Relaxed structures: Fm-3m Xe(110) on F-43m BN(110)

1 cell of Xe(110) on 3 of BN(110), with [1-10] along [1-1-2]; the film is strained by +2.2% and +2.2% in the plane and −0.9% along its normal. The learned potential PET-MAD placed the film on the substrate, for up to three pairs of terminations. DFT then relaxed up to 6 Å on each side of the interface, with the rest of the substrate held and the rest of the film rigid, and the same atoms of each slab alone.

The interface (B33N33Xe9), relaxed in r2SCAN+rVV10:
75
Lattice="2.5531 3.6106 0 -5.1061 3.6106 0 0 0 48" pbc="T T F"
N -3.83 2.765 7.383
N -1.277 2.765 7.383
N 1.276 2.765 7.383
B -2.554 3.421 7.602
B 0 3.421 7.602
B -2.554 7.031 7.602
N 0 0.923 8.623
B -1.277 1.801 8.606
N -2.553 4.534 8.623
N 0 4.534 8.623
B -3.83 5.412 8.606
B -1.277 5.412 8.606
N -1.277 2.706 9.931
N 1.276 2.706 9.931
B -2.553 3.607 9.947
B 0 3.607 9.947
N -1.277 6.317 9.931
B -2.553 7.217 9.947
N 0 0.903 11.199
B -1.276 1.805 11.199
B 1.277 1.805 11.199
N -2.553 4.513 11.199
N 0 4.513 11.199
B -1.276 5.416 11.199
B 0 0 12.476
N -3.83 2.708 12.476
N -1.276 2.708 12.476
N 1.276 2.708 12.476
B -2.553 3.611 12.476
B 0 3.611 12.476
N 0 0.903 13.752
B -1.276 1.805 13.752
B 1.277 1.805 13.752
N -2.553 4.513 13.752
N 0 4.513 13.752
B -1.276 5.416 13.752
B 0 0 15.029
N -3.83 2.708 15.029
N -1.276 2.708 15.029
N 1.276 2.708 15.029
B -2.553 3.611 15.029
B 0 3.611 15.029
N 0 0.903 16.305
B -1.276 1.805 16.305
B 1.277 1.805 16.305
N -2.553 4.513 16.305
N 0 4.513 16.305
B -1.276 5.416 16.305
N -1.277 2.704 17.576
N 1.277 2.704 17.576
B -2.553 3.603 17.565
B 0 3.602 17.564
N -1.277 6.316 17.575
B -2.554 7.213 17.562
N 0 0.919 18.885
B -1.278 1.794 18.909
N -2.553 4.528 18.887
N -0.001 4.529 18.884
B -3.829 5.407 18.911
B -1.277 5.407 18.91
B -2.554 3.427 19.921
B -0.001 3.429 19.918
B -2.553 7.038 19.918
N -3.831 2.76 20.128
N -1.277 2.761 20.128
N 1.275 2.765 20.128
Xe -2.713 4.593 23.222
Xe 1.069 4.613 25.245
Xe -2.789 4.658 27.474
Xe 1.028 4.67 29.611
Xe -2.801 4.67 31.756
Xe 1.028 4.67 33.901
Xe -2.791 4.693 36.093
Xe -1.521 1.081 38.276
Xe -2.795 4.688 40.487

The strained slab of Fm-3m Xe(110) alone (Xe9), relaxed in r2SCAN+rVV10:
9
Lattice="2.5531 3.6106 0 -5.1061 3.6106 0 0 0 30.72" pbc="T T F"
Xe -2.837 4.674 6.631
Xe 0.989 4.672 8.839
Xe -2.83 4.678 11.021
Xe 1.007 4.684 13.213
Xe -2.822 4.684 15.358
Xe 1.007 4.684 17.503
Xe -2.812 4.707 19.695
Xe -1.542 1.095 21.879
Xe -2.816 4.702 24.089
